Relaxed structures: amorphous Hf60Al16Zr16Ba8 oxide

A learned potential made each cell by melting and quenching, and DFT then relaxed it at 0 K.

A cell of the glass, with its volume free (Al6Ba3Hf21O66Zr6), relaxed in r2SCAN+rVV10:
102
Lattice="10.9529 0 0 0 10.9529 0 0 0 10.9529" pbc="T T T"
O 4.206 6.29 0.168
Hf 2.274 6.747 0.434
O 8.086 6.734 0.357
O 2.826 8.685 0.491
O 6.304 4.563 0.568
O 10.683 10.938 0.604
O 2.596 0.312 0.797
Hf 6.107 6.651 0.762
O 9.617 4.17 0.934
Zr 9.974 6.514 0.93
O 5.52 8.474 1.477
O 1.124 3.225 1.649
Zr 1.337 9.923 1.56
O 7.169 2.524 1.698
O 0.624 7.75 1.708
Hf 9.087 0.781 1.783
O 4.279 3.319 1.802
Ba 5.046 0.587 1.978
O 2.21 5.673 2.173
Al 10.491 3.808 2.559
O 7.553 10.776 2.594
Hf 6.117 4.064 2.747
O 6.146 6.099 2.732
O 10.212 5.693 2.823
O 9.772 2.237 2.875
O 10.216 10.354 2.981
Zr 2.668 3.869 3.078
O 2.168 10.213 3.29
O 7.902 8.026 3.394
Hf 0.988 6.541 3.636
Hf 5.849 8.203 3.556
O 3.788 7.506 3.831
O 4.681 9.883 3.944
O 0.67 3.908 3.978
Hf 8.594 9.78 4.004
O 7.477 3.769 4.166
O 4.605 4.401 4.224
O 2.767 2.342 4.422
Al 3.004 9.055 4.383
O 1.323 8.25 4.642
O 5.604 1.531 4.747
O 2.473 5.434 4.654
Ba 0.413 1.109 4.782
Al 4.171 6.124 4.957
Ba 8.358 6.147 5.235
O 8.58 0.642 5.291
O 5.79 7.082 5.307
O 6.84 9.601 5.259
O 0.033 6.088 5.406
Hf 7.395 2.281 5.538
O 9.568 9.126 5.733
Hf 4.098 2.766 5.84
Hf 5.165 10.69 5.789
Hf 1.103 4.502 5.935
Al 0.312 8.826 5.986
O 3.639 9.297 6.15
O 5.825 3.498 6.469
O 1.238 10.268 6.459
O 10.795 3.105 6.564
O 3.917 6.377 6.734
O 8.225 3.59 6.947
O 2.87 3.957 6.944
O 4.174 1.144 7.027
Hf 8.07 10.231 7.017
O 6.858 1.019 7.213
Hf 5.559 7.769 7.321
O 0.795 8.004 7.446
O 5.806 9.869 7.631
O 6.752 6.14 7.674
O 9.578 6.158 7.818
O 7.783 8.38 7.752
Hf 2.293 9.379 7.917
Hf 9.824 4.139 7.984
O 0.862 5.137 8.03
Hf 6.573 4.217 8.13
O 9.437 10.921 8.224
Hf 3.022 5.561 8.351
Al 0.207 6.83 8.617
O 3.983 8.036 8.599
Hf 5.418 0.789 8.819
O 4.784 4.758 8.929
Hf 8.164 6.98 9.142
O 3.668 10.496 9.136
O 1.227 10.438 9.317
O 8.145 4.752 9.416
O 1.894 6.978 9.378
O 6.374 2.676 9.562
O 10.068 2.974 9.572
Zr 10.498 0.74 9.671
O 1.315 1.927 9.805
O 6.219 7.662 9.826
O 10.034 7.5 9.883
Al 2.557 0.683 10.043
O 4.007 1.872 9.988
O 2.61 4.394 10.24
Zr 4.67 8.978 10.371
O 5.845 10.617 10.415
Hf 0.772 3.636 10.73
Zr 4.509 3.693 10.671
O 8.695 1.33 10.813
Hf 8.008 3.233 10.946
O 0.495 5.638 10.908

A cell of the glass, with its volume free (Al6Ba3Hf22O66Zr5), relaxed in r2SCAN+rVV10:
102
Lattice="11.0357 0 0 0 11.0357 0 0 0 11.0357" pbc="T T T"
Hf 0.846 1.94 0.086
Hf 7.622 4.887 0.121
O 1.148 6.604 0.34
O 0.923 9.263 0.262
O 4.001 10.706 0.295
Al 5.687 2.797 0.402
O 7.486 2.756 0.456
O 5.502 4.584 0.478
Hf 5.34 6.823 0.584
O 6.296 8.69 0.563
Hf 8.251 8.014 0.794
O 9.293 9.903 0.885
O 7.136 6.444 1.479
O 2.051 1.282 1.564
Hf 9.263 2.456 1.736
O 0.309 3.121 1.734
Ba 2.877 4.353 1.812
O 10.029 7.386 1.773
Hf 0.917 7.985 1.846
O 5.163 2.119 1.908
O 8.603 4.335 1.991
Hf 3.289 10.831 2.057
O 10.566 0.755 2.199
O 4.259 6.573 2.222
O 2.724 8.893 2.337
O 7.898 1.064 2.592
Hf 9.203 10.54 2.928
O 8.277 8.683 3.038
O 1.592 6.468 3.17
Hf 0.898 1.821 3.346
O 10.975 9.123 3.272
O 4.642 0.147 3.51
Al 9.702 7.713 3.544
Hf 6.182 1.536 3.589
Zr 3.361 7.457 3.794
O 2.605 2.749 3.878
O 9.845 2.758 3.877
O 9.918 5.972 3.946
O 1.995 10.973 3.912
Hf 8.459 4.522 4.019
O 6.664 3.366 4.298
O 7.219 5.949 4.537
O 4.246 9 4.777
O 9.735 10.633 4.868
O 4.13 5.965 5.005
Ba 6.678 8.437 4.97
Al 3.649 10.751 4.98
O 7.027 0.201 5.057
Zr 0.562 6.05 5.068
O 0.775 4.069 5.236
Hf 0.732 9.732 5.184
O 1.748 7.882 5.264
O 10.244 7.976 5.327
O 0.675 1.55 5.483
Al 10.389 2.893 5.635
Hf 5.782 5.076 5.652
O 4.132 1.284 5.891
Zr 2.467 2.608 5.923
O 9.146 4.184 5.996
O 2.533 10.216 6.267
Hf 8.379 11.03 6.498
O 9.505 1.635 6.638
O 5.533 3.586 6.875
O 6.148 6.557 6.966
O 0.194 6.168 7.068
O 8.291 9.007 7.065
O 10.97 10 7.127
O 2.837 4.078 7.164
Ba 3.71 7.598 7.192
Hf 10.127 7.96 7.347
O 7.121 1.144 7.744
O 2.065 1.354 7.73
O 0.085 3.184 7.737
Hf 0.051 1.027 7.819
Zr 5.293 1.866 7.806
O 8.82 6.502 7.848
Al 2.852 10.814 7.908
Hf 9.515 4.62 7.962
Hf 7.156 7.555 8.492
O 5.706 8.859 8.489
O 4.43 0.123 8.55
Hf 1.644 4.485 8.691
O 2.354 9.366 8.71
O 9.336 0.228 8.823
O 2.363 6.299 9.003
O 8.218 3.844 9.232
O 10.951 7.955 9.335
O 10.859 5.012 9.463
Zr 7.932 1.635 9.682
O 5.634 2.409 9.71
O 0.594 0.44 9.772
O 8.517 8.639 9.821
O 6.555 6.331 9.939
Hf 2.139 8.024 10.058
Hf 10.225 9.866 10.174
Hf 5.392 9.97 10.161
O 1.991 3.308 10.277
O 6.925 0.155 10.446
Al 10.706 6.447 10.405
O 4.036 7.985 10.574
O 9.046 6.279 10.821
O 9.815 2.029 10.862

A cell of the glass, with its volume free (Al6Ba2Hf21O65Zr6), relaxed in r2SCAN+rVV10:
100
Lattice="10.7502 0 0 0 10.7502 0 0 0 10.7502" pbc="T T T"
O 5.763 2.524 0.012
O 6.176 6.357 0.009
O 3.833 8.862 0.127
O 2.049 0.879 0.17
O 7.814 4.133 0.246
Zr 8.044 9.809 0.279
O 0.231 4.192 0.563
Hf 0.529 2.226 0.67
Al 7.484 2.446 0.737
O 10 9.163 0.71
O 8.821 6.194 0.869
O 6.514 8.564 0.956
O 2.856 6.412 1.217
O 9.278 2.365 1.279
Hf 1.349 10.11 1.397
Hf 10.359 7.425 1.739
Hf 9.446 4.379 1.914
O 5.193 4.734 1.878
Hf 3.065 4.553 1.966
Zr 7 6.572 1.994
O 0.171 0.727 2.146
O 1.94 2.838 2.219
O 8.118 10.466 2.216
O 7.128 2.233 2.498
O 1.207 8.383 2.509
O 8.547 7.779 2.658
O 2.815 10.704 2.664
Ba 3.978 8.392 2.792
O 10.712 5.767 2.893
O 7.661 4.888 3.023
Zr 9.079 1.237 3.133
O 4.01 3.212 3.649
O 10.002 3.192 3.554
Zr 6.062 3.52 3.6
O 6.262 7.374 3.73
Hf 2.573 1.592 3.766
O 2.737 5.631 3.78
Hf 7.732 9.163 3.837
O 5.989 10.082 3.875
O 9.399 10.218 4.444
Zr 0.957 6.442 4.624
O 1.112 0.555 4.949
O 8.376 1.807 4.938
O 10.119 7.734 4.915
O 5.548 4.991 5.01
O 3.867 0.745 5.332
Al 5.074 10.206 5.321
O 2.059 2.93 5.39
Hf 3.427 4.559 5.45
O 5.991 2.517 5.549
Hf 9.638 3.338 5.547
O 1.721 8.267 5.561
O 4.435 8.586 5.612
O 10.186 5.286 5.66
Hf 0.136 9.572 5.681
Hf 5.886 7.134 5.775
O 7.632 8.429 5.827
O 1.933 5.682 6.267
Al 1.332 1.552 6.417
Al 7.35 1.604 6.453
O 7.365 5.905 6.511
Hf 9.115 6.801 6.472
O 6.164 0.031 6.605
O 4.337 6.176 6.634
O 8.101 3.416 6.79
Hf 6.261 4.204 6.94
O 10.625 2.378 6.952
Hf 4.491 1.632 7.117
O 4.229 3.629 7.142
Hf 2.992 7.636 7.122
O 8.537 0.581 7.29
O 9.704 8.61 7.282
O 0.635 10.697 7.463
O 2.509 1.637 7.701
O 6.129 7.996 7.836
Hf 7.643 9.481 7.759
O 6.328 2.126 8.028
O 3.3 9.355 8.059
Al 9.993 0.848 8.297
O 9.518 6.059 8.383
O 1.389 7.353 8.405
Ba 1.062 4.462 8.676
O 6.414 4.839 8.839
Hf 2.483 0.102 9.064
O 4.38 0.852 9.06
O 3.938 6.859 9.146
O 9.304 10.141 9.233
Zr 10.401 8.304 9.309
O 6.447 10.019 9.396
O 10.733 1.864 9.53
Al 6.065 1.148 9.573
O 8.187 7.949 9.585
Hf 8.015 5.818 9.735
Hf 5.46 8.171 9.826
O 1.366 9.328 10.114
Hf 2.46 7.468 10.327
O 7.624 1.007 10.517
Hf 5.256 4.415 10.527
O 3.332 4.139 10.686
O 0.412 6.93 10.695

A cell of the glass, with its volume free (Al4Ba3Hf21O63Zr6), relaxed in r2SCAN+rVV10:
97
Lattice="10.762 0 0 0 10.762 0 0 0 10.762" pbc="T T T"
O 2.694 3.369 0.133
Hf 9.951 1.443 0.153
O 5.843 3.939 0.229
O 8.317 2.587 0.389
O 7.784 5.766 0.445
O 0.878 5.173 0.708
Hf 9.838 6.046 0.8
O 1.073 1.572 0.978
O 0.684 9.395 1.113
O 7.634 8.43 1.265
Ba 5.265 1.503 1.449
Hf 2.861 9.432 1.425
O 5.339 7.344 1.527
Al 2.001 4.14 1.553
Hf 7.453 4.057 1.599
Hf 9.334 9.435 1.844
O 4.694 9.931 2.134
O 9.779 0.749 2.189
O 9.364 4.603 2.171
O 10.065 7.507 2.156
O 3.487 4.672 2.286
O 2.791 7.644 2.529
Hf 6.201 8.877 2.68
O 3.053 1.78 2.766
Zr 1.099 1.244 2.97
O 1.241 3.516 3.012
O 6.195 4.951 2.991
O 7.586 10.332 3.01
O 7.415 2.604 3.06
Zr 4.527 6.206 3.068
O 1.875 10.119 3.133
Hf 0.959 8.044 3.332
O 10.074 9.346 3.826
Hf 8.537 1.161 3.959
Hf 3.358 3.315 4.04
Hf 10.357 4.333 4.048
O 0.662 6.109 3.981
O 5.543 7.74 4.195
O 10.293 2.159 4.268
O 5.131 2.75 4.45
Al 6.738 3.592 4.55
O 8.463 4.745 4.689
O 3.697 5.294 4.849
O 1.385 8.199 5.33
O 7.588 2.268 5.559
O 2.556 2.426 5.628
O 7.71 8.291 5.606
O 4.132 9.743 5.554
O 8.589 0.07 5.71
O 6.181 4.804 5.727
Hf 7.649 6.218 5.843
Zr 9.8 9.157 5.849
O 0.439 4.384 5.876
Zr 1.233 6.221 6.089
O 0.635 10.54 6.072
Hf 5.712 8.718 6.213
O 9.883 7.062 6.255
Al 4.649 5.527 6.417
Zr 2.39 9.733 6.531
Al 7.315 0.954 6.755
O 5.751 6.882 6.799
Ba 10.75 2.007 6.968
O 3.132 6.471 7.009
Hf 3.786 2.438 7.184
O 5.616 1.485 7.308
O 6.677 10.081 7.417
O 8.12 5.675 7.639
O 4.606 4.256 7.741
O 2.954 0.611 7.847
O 0.662 6.059 8.055
O 1.748 8.596 8.095
O 4.446 8.951 8.102
O 9.741 9.076 8.061
O 8.356 1.106 8.254
O 2.182 3.165 8.337
Hf 9.526 6.881 8.363
Zr 4.92 0.077 8.795
Ba 7.525 3.554 8.798
Hf 3.343 7.353 8.861
Hf 8.049 9.956 9.036
O 7.679 7.934 9.175
O 4.336 2.149 9.389
Hf 0.967 4.592 9.445
O 0.607 0.358 9.452
O 5.085 6.359 9.604
O 0.084 2.785 9.689
O 9.739 5.19 9.651
O 2.735 5.595 9.669
Hf 4.261 4.277 9.795
Hf 0.67 9.145 9.793
Hf 2.194 1.613 9.875
O 6.342 10.439 10.107
O 10.224 7.609 10.213
O 2.53 8.324 10.465
O 3.367 0.096 10.636
Hf 6.578 7.179 10.657
O 9.216 10.287 10.667

A cell of the glass, with its volume free (Al6Ba3Hf21O64Zr5), relaxed in r2SCAN+rVV10:
99
Lattice="10.9164 0 0 0 10.9164 0 0 0 10.9164" pbc="T T T"
O 5.008 6.089 0.037
Zr 10.418 6.689 0.124
O 9.515 10.275 0.07
O 2.1 4.815 0.327
Hf 3.12 0.96 0.413
Hf 7.016 5.904 0.519
Hf 3.138 6.58 0.683
O 7.114 3.912 0.776
O 10.124 4.811 0.872
O 1.198 7.493 0.939
O 8.609 7.1 0.967
O 9.115 2.188 1.088
O 0.69 2.946 1.399
O 6.98 9.135 1.434
O 3.612 8.309 1.603
Hf 1.736 9.389 1.688
Hf 9.837 0.258 1.764
O 0.971 0.459 1.791
Zr 5.16 9.722 1.842
Hf 7.077 2.127 1.939
O 2.996 2.461 1.969
Al 2.124 4.061 1.959
O 5.53 0.898 2.358
O 3.281 5.363 2.404
O 6.356 6.328 2.429
O 10.608 9.244 2.389
O 3.302 10.767 2.373
Hf 9.971 3.638 2.567
O 5.581 3.393 2.802
Al 1.209 1.834 2.887
O 8.174 0.412 2.986
O 8.108 3.245 3.286
Hf 5.048 5.266 3.394
O 10.4 1.661 3.517
Hf 4.299 2.103 3.524
O 1.165 3.755 3.552
O 1.846 9.146 3.916
O 5.086 9.354 3.866
Al 0.083 8.729 4.02
O 9.445 5.047 4.108
O 2.301 1.439 4.303
Ba 7.249 8.044 4.452
Hf 3.519 10.365 4.511
O 0.484 7.122 4.64
O 3.825 3.752 4.799
O 4.266 6.459 4.817
Al 7.987 4.099 4.893
O 9.748 9.577 4.92
Hf 8.863 0.501 4.955
O 6.402 4.903 5.005
O 4.857 0.987 5.138
O 7.891 2.34 5.617
Hf 1.942 3.145 5.573
Zr 2.512 7.419 5.562
Hf 10.594 5.513 5.701
O 3.271 9.249 6.043
O 0.011 3.454 6.103
O 1.793 5.285 6.138
O 7.305 10.676 6.162
Hf 4.856 5.063 6.45
O 9.943 0.929 6.606
O 8.687 4.591 6.577
Hf 6.197 1.577 6.676
O 2.6 1.955 7.011
O 9.846 6.767 6.975
O 3.745 6.703 7.144
O 5.043 3.121 7.15
Hf 9.379 2.716 7.257
O 1.445 7.706 7.296
O 7.713 8.281 7.263
O 6.291 5.897 7.567
Ba 10.205 9.302 7.588
Al 6.62 9.641 7.712
O 5.479 0.317 8.016
Hf 8.216 6.467 8.131
O 5.199 8.675 8.203
O 7.568 2.301 8.268
Hf 2.034 5.953 8.27
O 1.609 3.937 8.487
O 3.921 4.856 8.532
Ba 3.014 9.813 8.462
Hf 3.37 2.88 8.598
Zr 5.022 6.869 8.932
O 9.969 2.881 9.228
O 7.208 10.165 9.34
O 0.328 5.72 9.489
O 9.461 7.751 9.526
O 3.001 7.188 9.647
O 8.123 5.023 9.658
Al 5.867 0.53 9.815
O 6.912 7.283 9.799
O 4.46 1.803 9.938
O 1.984 2.104 10.101
Hf 8.125 3.004 10.137
Hf 0.634 3.692 10.285
Zr 8.072 8.924 10.684
O 2.123 10.202 10.823
O 6.945 1.471 10.869
O 4.754 10.496 10.876

A cell of the glass, with its volume free (Al6Ba3Hf21O66Zr6), relaxed in r2SCAN+rVV10:
102
Lattice="11.03 0 0 0 11.03 0 0 0 11.03" pbc="T T T"
O 9.086 9.006 0.001
O 8.666 3.192 0.097
Al 8.671 1.386 0.187
Al 6.287 10.913 0.305
Zr 7.649 5.008 0.444
Al 3.434 5.935 0.424
O 0.922 10.302 0.476
O 3.559 4.224 0.609
O 2.268 1.424 0.825
Hf 0.273 6.259 0.846
O 0.693 4.182 0.98
O 9.525 5.473 1.031
O 6.383 9.273 1.038
O 4.865 0.676 1.057
O 10.213 1.569 1.146
Al 7.95 8.545 1.302
O 7.76 0.375 1.357
O 7.156 6.911 1.413
O 3.823 9.393 1.599
Hf 2.325 3.217 1.745
Hf 5.119 7.811 1.777
Hf 9.89 3.419 2
Hf 0.752 0.629 2.062
O 3.308 6.609 2.073
O 0.18 7.672 2.207
O 7.832 4.13 2.367
Zr 4.073 0.005 2.86
O 8.336 8.956 2.946
O 10.331 10.551 2.946
O 0.619 2.486 3.082
O 3.166 1.806 3.167
O 5.256 3.4 3.232
O 1.902 10.45 3.247
Hf 8.329 11.006 3.257
O 8.827 1.999 3.442
O 10.551 4.784 3.398
O 2.536 4.355 3.506
O 6.183 0.66 3.597
Ba 8.565 6.322 3.572
O 5.27 6.857 3.657
Hf 0.453 8.978 3.678
Hf 7.034 2.943 3.835
Hf 3.232 6.33 4.097
O 2.18 8.07 4.385
O 4.453 9.888 4.54
Hf 3.904 2.985 4.609
Hf 0.74 3.915 4.686
O 10.342 7.601 4.897
O 7.031 4.595 5.166
O 7.866 10.463 5.214
O 4.257 4.864 5.502
O 1.784 5.625 5.477
O 10.661 9.923 5.507
Zr 5.883 0.053 5.647
Hf 5.867 6.387 5.615
O 7.332 7.679 5.59
O 4.21 1.292 5.734
O 6.655 2.102 5.692
O 2.179 2.958 5.852
Hf 8.894 8.85 5.93
O 4.069 7.29 5.981
Hf 3.138 9.1 5.989
O 10.575 4.597 6.197
Hf 0.18 6.507 6.399
O 2.069 10.88 6.71
Hf 6.605 3.6 7.02
O 1.422 8.282 7.082
O 4.697 9.726 7.087
Hf 2.972 4.841 7.336
Hf 0.22 10.396 7.32
Zr 2.972 1.635 7.392
O 9.601 7.311 7.385
O 6.378 5.612 7.45
O 6.655 0.079 7.633
O 10.39 1.112 7.585
O 4.684 3.163 7.556
O 8.98 9.796 7.737
O 8.063 2.781 8.056
O 1.258 5.856 8.052
Hf 8.416 0.796 8.349
O 2.207 3.301 8.366
Al 5.757 9.799 8.477
O 3.967 5.949 8.616
Ba 10.677 3.639 8.833
O 6.704 8.317 8.802
Hf 1.411 7.65 9.141
O 0.038 9.295 9.113
O 3.062 0.784 9.183
Hf 5.843 6.424 9.247
Zr 8.915 7.934 9.171
O 2.782 8.934 9.687
O 7.979 6.316 9.818
O 9.641 0.466 9.996
O 5.15 10.334 10.005
O 7.22 0.97 10.103
O 10.656 7 10.085
Ba 4.831 2.544 10.209
O 6.122 4.674 10.216
Al 10.495 10.082 10.604
O 1.964 6.446 10.728
Zr 3.14 10.531 10.766
O 4.82 6.933 11.024
